Relaxed structures: I4/mmm In(101) on Pnma SrSnO3(010)

10 cells of In(101) on 3 of SrSnO3(010), with [1-3-1] along [100]; the film is strained by +3.3% and −0.3% in the plane and −2.4% along its normal. The learned potential PET-MAD placed the film on the substrate, for up to three pairs of terminations. DFT then relaxed up to 6 Å on each side of the interface, with the rest of the substrate held and the rest of the film rigid, and the same atoms of each slab alone.

The interface (In50O90Sn30Sr30), relaxed in r2SCAN+rVV10:
200
Lattice="0 5.7189 0 -17.1544 0 0 0 0 44.8" pbc="T T F"
O -16.858 0.087 6.766
O -11.14 0.087 6.766
O -5.422 0.087 6.766
O -14.591 2.946 6.767
O -8.872 2.946 6.767
O -3.154 2.946 6.767
Sr -17.061 2.667 6.942
Sr -11.343 2.667 6.942
Sr -5.625 2.667 6.942
Sr -14.381 5.524 6.942
Sr -8.663 5.524 6.942
Sr -2.945 5.524 6.942
O -13.118 1.17 8.566
O -7.4 1.17 8.566
O -1.682 1.17 8.566
O -12.614 4.031 8.563
O -6.896 4.031 8.563
O -1.177 4.031 8.563
Sn -14.285 2.846 8.78
Sn -8.567 2.846 8.78
Sn -2.849 2.846 8.78
Sn -11.445 5.705 8.779
Sn -5.727 5.705 8.779
Sn -0.009 5.705 8.779
O -15.969 1.665 9.059
O -10.251 1.665 9.059
O -4.533 1.665 9.059
O -15.481 4.523 9.057
O -9.763 4.523 9.057
O -4.045 4.523 9.057
Sr -14.318 0.162 10.837
Sr -8.6 0.162 10.837
Sr -2.881 0.162 10.837
O -13.923 2.777 10.809
O -8.205 2.777 10.809
O -2.487 2.777 10.809
Sr -17.131 3.024 10.836
Sr -11.413 3.024 10.836
Sr -5.695 3.024 10.836
O -11.808 5.635 10.808
O -6.09 5.635 10.808
O -0.372 5.635 10.808
O -15.912 1.615 12.548
O -10.194 1.615 12.548
O -4.476 1.615 12.548
O -15.538 4.475 12.548
O -9.819 4.475 12.548
O -4.101 4.475 12.548
Sn -11.436 0 12.831
Sn -5.718 0 12.831
Sn 0 0 12.831
Sn -14.295 2.859 12.831
Sn -8.577 2.859 12.831
Sn -2.859 2.859 12.831
O -13.053 1.244 13.113
O -7.335 1.244 13.113
O -1.617 1.244 13.113
O -12.678 4.103 13.113
O -6.96 4.103 13.113
O -1.242 4.103 13.113
O -16.774 0.071 14.851
O -11.056 0.071 14.851
O -5.338 0.071 14.851
Sr -11.465 2.712 14.851
Sr -5.747 2.712 14.851
Sr -0.029 2.712 14.851
O -14.676 2.93 14.851
O -8.958 2.93 14.851
O -3.24 2.93 14.851
Sr -14.266 5.571 14.851
Sr -8.548 5.571 14.851
Sr -2.83 5.571 14.851
O -13.053 1.244 16.589
O -7.335 1.244 16.589
O -1.617 1.244 16.589
O -12.678 4.103 16.589
O -6.96 4.103 16.589
O -1.242 4.103 16.589
Sn -11.436 0 16.871
Sn -5.718 0 16.871
Sn 0 0 16.871
Sn -14.295 2.859 16.871
Sn -8.577 2.859 16.871
Sn -2.859 2.859 16.871
O -15.912 1.615 17.153
O -10.194 1.615 17.153
O -4.476 1.615 17.153
O -15.538 4.475 17.153
O -9.819 4.475 17.153
O -4.101 4.475 17.153
Sr -14.325 0.148 18.891
Sr -8.606 0.148 18.891
Sr -2.888 0.148 18.891
O -13.915 2.789 18.891
O -8.197 2.789 18.891
O -2.479 2.789 18.891
Sr -17.125 3.007 18.891
Sr -11.407 3.007 18.891
Sr -5.689 3.007 18.891
O -11.817 5.648 18.891
O -6.099 5.648 18.891
O -0.38 5.648 18.891
O -15.895 1.616 20.618
O -4.46 1.604 20.64
O -9.845 4.469 20.62
O -4.108 4.467 20.641
O -10.178 1.601 20.654
O -15.546 4.462 20.681
Sn -11.448 0.008 20.894
Sn -5.717 0.003 20.916
Sn -0.002 0.01 20.915
Sn -14.28 2.861 20.898
Sn -8.571 2.868 20.905
Sn -2.857 2.861 20.923
O -13.042 1.26 21.141
O -7.311 1.267 21.149
O -1.606 1.264 21.188
O -12.694 4.124 21.165
O -6.97 4.128 21.172
O -1.252 4.12 21.172
Sr -17.093 2.727 22.84
Sr -8.628 5.597 22.817
O -11.191 0.083 22.938
O -16.763 0.162 22.923
Sr -5.757 2.707 22.875
Sr -11.452 2.751 22.89
O -8.939 2.989 22.906
Sr -14.228 5.597 22.899
Sr -2.85 5.564 22.877
O -5.346 0.038 22.962
O -14.536 2.872 22.956
O -3.26 2.903 22.965
O -7.382 1.288 24.391
O -1.212 4.125 24.387
O -1.824 1.065 24.796
O -6.742 3.915 24.831
O -13.168 1.073 24.927
O -12.531 3.982 24.888
Sn -5.867 0.073 24.971
Sn -14.342 2.837 25
Sn -8.59 2.867 24.972
Sn -2.736 2.917 24.972
O -15.314 4.718 25.039
O -9.534 4.693 25.004
Sn -11.293 5.708 25
Sn -0.013 5.696 24.959
O -16.178 1.828 25.134
O -10.444 1.892 25.069
O -4.527 1.721 25.333
O -4.083 4.593 25.337
In -2.987 0.224 26.692
In -5.591 3.106 26.668
In -14.08 5.586 26.723
In -11.67 2.811 26.774
In -16.214 2.514 27.346
In -6.855 0.126 27.824
In -10.139 5.435 27.77
In -8.617 2.611 27.943
In -2.157 2.905 27.939
In -0.08 5.345 27.938
In -13.647 1.713 29.267
In -4.83 4.082 29.531
In -3.592 1.198 30.079
In -10.573 1.825 30.244
In -15.151 4.572 30.189
In -12.044 4.608 30.203
In -16.914 1.724 30.34
In -8.415 4.661 30.342
In -6.719 1.809 30.398
In -1.643 4.538 30.441
In -15.275 0.854 32.896
In -11.844 0.854 32.896
In -8.413 0.854 32.896
In -4.982 0.854 32.896
In -1.551 0.854 32.896
In -16.99 3.714 32.896
In -13.559 3.714 32.896
In -10.129 3.714 32.896
In -6.698 3.714 32.896
In -3.267 3.714 32.896
In -15.253 2.771 35.462
In -11.822 2.771 35.462
In -8.391 2.771 35.462
In -4.96 2.771 35.462
In -1.529 2.771 35.462
In -16.968 5.63 35.462
In -13.537 5.63 35.462
In -10.107 5.63 35.462
In -6.676 5.63 35.462
In -3.245 5.63 35.462
In -16.948 1.851 38.121
In -13.517 1.851 38.121
In -10.086 1.851 38.121
In -6.655 1.851 38.121
In -3.224 1.851 38.121
In -15.232 4.71 38.121
In -11.802 4.71 38.121
In -8.371 4.71 38.121
In -4.94 4.71 38.121
In -1.509 4.71 38.121

The strained slab of I4/mmm In(101) alone (In50), relaxed in r2SCAN+rVV10:
50
Lattice="0 5.7189 0 -17.1544 0 0 0 0 24" pbc="T T F"
In -15.32 2.723 6.705
In -11.889 2.723 6.705
In -8.458 2.723 6.705
In -5.027 2.723 6.705
In -1.596 2.723 6.705
In -17.035 5.582 6.705
In -13.604 5.582 6.705
In -10.173 5.582 6.705
In -6.742 5.582 6.705
In -3.312 5.582 6.705
In -17.02 1.775 9.389
In -13.589 1.775 9.389
In -10.158 1.775 9.389
In -6.727 1.775 9.389
In -3.296 1.775 9.389
In -15.304 4.634 9.389
In -11.873 4.634 9.389
In -8.442 4.634 9.389
In -5.011 4.634 9.389
In -1.581 4.634 9.389
In -15.29 0.863 11.994
In -11.86 0.863 11.994
In -8.429 0.863 11.994
In -4.998 0.863 11.994
In -1.567 0.863 11.994
In -17.006 3.722 11.994
In -13.575 3.722 11.994
In -10.144 3.722 11.994
In -6.713 3.722 11.994
In -3.282 3.722 11.994
In -15.268 2.779 14.56
In -11.838 2.779 14.56
In -8.407 2.779 14.56
In -4.976 2.779 14.56
In -1.545 2.779 14.56
In -16.984 5.639 14.56
In -13.553 5.639 14.56
In -10.122 5.639 14.56
In -6.691 5.639 14.56
In -3.26 5.639 14.56
In -16.963 1.859 17.219
In -13.533 1.859 17.219
In -10.102 1.859 17.219
In -6.671 1.859 17.219
In -3.24 1.859 17.219
In -15.248 4.719 17.219
In -11.817 4.719 17.219
In -8.386 4.719 17.219
In -4.955 4.719 17.219
In -1.524 4.719 17.219

The interface (In50O90Sn30Sr30), relaxed in r2SCAN+rVV10:
200
Lattice="0 5.7189 0 -17.1544 0 0 0 0 44.8" pbc="T T F"
O -15.945 1.628 6.503
O -10.227 1.628 6.503
O -4.509 1.628 6.503
O -15.511 4.476 6.518
O -9.793 4.476 6.518
O -4.074 4.476 6.518
Sn -14.339 2.835 6.762
Sn -8.621 2.835 6.762
Sn -2.903 2.835 6.762
Sn -17.104 5.699 6.769
Sn -11.386 5.699 6.769
Sn -5.668 5.699 6.769
O -12.99 1.298 6.961
O -7.272 1.298 6.961
O -1.553 1.298 6.961
O -12.734 4.159 6.961
O -7.016 4.159 6.961
O -1.298 4.159 6.961
Sr -11.47 2.725 8.689
Sr -5.752 2.725 8.689
Sr -0.034 2.725 8.689
Sr -14.258 5.584 8.686
Sr -8.54 5.584 8.686
Sr -2.822 5.584 8.686
O -16.791 0.062 8.762
O -11.072 0.062 8.762
O -5.354 0.062 8.762
O -14.658 2.914 8.758
O -8.939 2.914 8.758
O -3.221 2.914 8.758
O -13.062 1.234 10.48
O -7.344 1.234 10.48
O -1.625 1.234 10.48
O -12.672 4.096 10.477
O -6.954 4.096 10.477
O -1.236 4.096 10.477
Sn -14.293 2.86 10.773
Sn -8.575 2.86 10.773
Sn -2.857 2.86 10.773
Sn -11.438 5.718 10.773
Sn -5.72 5.718 10.773
Sn -0.001 5.718 10.773
O -15.912 1.615 11.048
O -10.194 1.615 11.048
O -4.476 1.615 11.048
O -15.538 4.475 11.048
O -9.819 4.475 11.048
O -4.101 4.475 11.048
Sr -14.325 0.148 12.787
Sr -8.606 0.148 12.787
Sr -2.888 0.148 12.787
O -13.915 2.789 12.787
O -8.197 2.789 12.787
O -2.479 2.789 12.787
Sr -17.125 3.007 12.787
Sr -11.407 3.007 12.787
Sr -5.689 3.007 12.787
O -11.817 5.648 12.787
O -6.099 5.648 12.787
O -0.38 5.648 12.787
O -15.912 1.615 14.525
O -10.194 1.615 14.525
O -4.476 1.615 14.525
O -15.538 4.475 14.525
O -9.819 4.475 14.525
O -4.101 4.475 14.525
Sn -11.436 0 14.807
Sn -5.718 0 14.807
Sn 0 0 14.807
Sn -14.295 2.859 14.807
Sn -8.577 2.859 14.807
Sn -2.859 2.859 14.807
O -13.053 1.244 15.089
O -7.335 1.244 15.089
O -1.617 1.244 15.089
O -12.678 4.103 15.089
O -6.96 4.103 15.089
O -1.242 4.103 15.089
O -16.774 0.071 16.827
O -11.056 0.071 16.827
O -5.338 0.071 16.827
Sr -11.465 2.712 16.827
Sr -5.747 2.712 16.827
Sr -0.029 2.712 16.827
O -14.676 2.93 16.827
O -8.958 2.93 16.827
O -3.24 2.93 16.827
Sr -14.266 5.571 16.827
Sr -8.548 5.571 16.827
Sr -2.83 5.571 16.827
O -13.053 1.244 18.565
O -7.335 1.244 18.565
O -1.617 1.244 18.565
O -12.678 4.103 18.565
O -6.96 4.103 18.565
O -1.242 4.103 18.565
Sn -11.436 0 18.847
Sn -5.718 0 18.847
Sn 0 0 18.847
Sn -14.295 2.859 18.847
Sn -8.577 2.859 18.847
Sn -2.859 2.859 18.847
O -15.912 1.615 19.129
O -10.194 1.615 19.129
O -4.476 1.615 19.129
O -15.538 4.475 19.129
O -9.819 4.475 19.129
O -4.101 4.475 19.129
Sr -14.321 0.164 20.826
Sr -8.606 0.156 20.841
Sr -2.881 0.151 20.834
Sr -17.137 3.012 20.837
Sr -11.406 3.009 20.845
Sr -5.691 3.02 20.83
O -13.902 2.777 20.866
O -8.203 2.785 20.877
O -2.504 2.802 20.855
O -11.808 5.646 20.878
O -6.089 5.643 20.881
O -0.373 5.635 20.857
O -15.931 1.652 22.605
O -4.519 1.674 22.631
O -15.486 4.519 22.602
O -9.79 4.51 22.628
O -10.215 1.631 22.653
O -4.071 4.505 22.662
Sn -5.711 0.015 22.904
Sn -14.298 2.867 22.88
Sn -8.576 2.87 22.897
Sn -2.843 2.854 22.872
Sn -11.459 5.701 22.903
Sn -0.007 5.715 22.866
O -1.68 1.193 23.046
O -1.2 4.045 23.106
O -13.083 1.221 23.175
O -7.333 1.26 23.176
O -12.644 4.055 23.156
O -6.959 4.122 23.181
Sr -5.63 2.748 24.749
Sr -11.431 2.642 24.788
Sr -0.006 2.664 24.823
Sr -14.478 5.621 24.766
Sr -8.626 5.604 24.764
Sr -2.788 5.557 24.757
O -16.933 0.11 24.854
O -11.114 0.07 24.936
O -5.356 0.092 24.939
O -14.655 2.934 24.916
O -8.922 2.938 24.933
O -3.087 2.911 24.93
In -14.163 3.008 27.141
In -5.324 0.064 27.237
In -2.981 2.784 27.243
In -8.9 2.96 27.194
In -11.542 5.27 27.167
In -1.594 5.679 28.038
In -15.375 0.1 28.169
In -8.392 0.121 28.243
In -6.026 2.951 28.165
In -17.035 2.816 28.344
In -11.607 2.142 28.838
In -3.348 4.641 30.4
In -13.285 5.121 30.416
In -14.534 2.292 30.468
In -10.305 4.784 30.482
In -4.814 1.756 30.591
In -1.615 1.921 30.648
In -8.742 2.075 30.593
In -6.622 4.834 30.591
In -16.963 4.889 30.66
In -16.957 1.041 33.152
In -13.526 1.041 33.152
In -10.096 1.041 33.152
In -6.665 1.041 33.152
In -3.234 1.041 33.152
In -15.242 3.901 33.152
In -11.811 3.901 33.152
In -8.38 3.901 33.152
In -4.949 3.901 33.152
In -1.518 3.901 33.152
In -15.22 0.098 35.718
In -11.789 0.098 35.718
In -8.358 0.098 35.718
In -4.927 0.098 35.718
In -1.496 0.098 35.718
In -16.935 2.958 35.718
In -13.504 2.958 35.718
In -10.074 2.958 35.718
In -6.643 2.958 35.718
In -3.212 2.958 35.718
In -15.199 2.038 38.377
In -11.769 2.038 38.377
In -8.338 2.038 38.377
In -4.907 2.038 38.377
In -1.476 2.038 38.377
In -16.915 4.897 38.377
In -13.484 4.897 38.377
In -10.053 4.897 38.377
In -6.622 4.897 38.377
In -3.191 4.897 38.377
